Relaxed point defects in Mn5Si3 (P63/mcm)

Each is one defect in a periodic cell, named by the atoms that it adds and removes. Nearby atoms may have rearranged, and its site needn't be the most stable one. Unless it was free, the lattice is the bulk crystal's, which may come from another functional.

One interstitial H atom (HMn30Si18, net moment 84.4 μB), relaxed in r2SCAN with the lattice free:
49
Lattice="6.9677 0 4.8264 -3.4839 6.0342 4.8264 0 0 14.4792" pbc="T T T"
H 0.028 0.021 2.402
Si 2.827 0.021 3.617
Mn 0.877 1.492 3.606
Si -1.372 2.446 3.617
Mn 1.715 0.021 6.022
Si 4.196 0.021 6.013
Mn -0.816 1.483 6.022
Si 1.422 2.437 6.028
Si -2.056 3.631 6.013
Mn 3.515 2.031 7.228
Mn 0.024 4.046 7.228
Si 2.813 0.021 8.428
Mn 5.297 0.021 8.432
Mn 0.874 1.487 8.436
Si -1.365 2.434 8.428
Si 2.117 3.64 8.428
Mn -2.607 4.585 8.432
Mn 3.508 2.031 9.641
Mn 0.028 4.04 9.641
Mn 1.72 0.021 10.846
Mn -0.818 1.487 10.846
Si 4.207 0.021 10.854
Si 1.421 2.434 10.854
Si -2.062 3.64 10.854
Mn 2.662 4.585 10.85
Mn 3.512 2.037 12.054
Mn 0.031 4.046 12.054
Si 2.817 0.021 13.255
Mn 5.303 0.021 13.263
Mn 0.871 1.483 13.261
Si -1.367 2.437 13.255
Si 2.112 3.631 13.27
Mn -2.61 4.59 13.263
Mn 3.515 2.031 14.468
Mn 0.024 4.046 14.468
Mn 1.726 0.021 15.677
Si 4.21 0.021 15.681
Mn -0.821 1.492 15.677
Si 1.427 2.446 15.665
Si -2.063 3.643 15.681
Mn 2.668 4.594 15.675
Mn 3.508 2.031 16.881
Mn 0.028 4.04 16.881
Mn 5.308 0.021 18.087
Si 2.119 3.643 18.081
Mn -2.612 4.594 18.087
Mn 3.512 2.037 19.294
Mn 0.031 4.046 19.294
Mn 2.665 4.59 20.499
